Relaxed structures: Fm-3m NbC(100) on I4/mmm In(001)

1 cell of NbC(100) on 1 of In(001), with [01-1] along [100]; the film is strained by +4.5% and +4.5% in the plane and −1.6% along its normal. The learned potential PET-MAD placed the film on the substrate, for up to three pairs of terminations. DFT then relaxed up to 6 Å on each side of the interface, with the rest of the substrate held and the rest of the film rigid, and the same atoms of each slab alone.

The interface (6 C, 5 In and 6 Nb atoms), relaxed in r2SCAN+rVV10:
17
Lattice="3.307 0 0 0 3.307 0 0 0 35.84" pbc="T T F"
In 0.001 3.306 6.528
In 1.654 1.648 8.886
In 0 0 11.242
In 1.666 1.623 13.69
In 3.3 0.046 16.347
C 3.294 0.069 18.718
Nb 1.641 1.721 18.88
C 1.641 1.72 20.933
Nb 3.295 0.067 20.972
C 3.295 0.066 23.15
Nb 1.641 1.719 23.126
Nb 3.295 0.066 25.334
C 1.641 1.719 25.334
Nb 1.643 1.72 27.505
C 3.296 0.066 27.567
Nb 3.298 0.069 29.594
C 1.646 1.718 29.776

The strained slab of Fm-3m NbC(100) alone (6 C and 6 Nb atoms), relaxed in r2SCAN+rVV10:
12
Lattice="3.307 0 0 0 3.307 0 0 0 25.6" pbc="T T F"
C 3.298 0.057 7.294
Nb 1.645 1.713 7.445
Nb 3.298 0.058 9.539
C 1.645 1.712 9.479
C 3.298 0.058 11.713
Nb 1.645 1.713 11.68
Nb 3.298 0.059 13.899
C 1.645 1.712 13.899
C 3.299 0.059 16.133
Nb 1.646 1.713 16.07
Nb 3.301 0.061 18.16
C 1.649 1.71 18.341
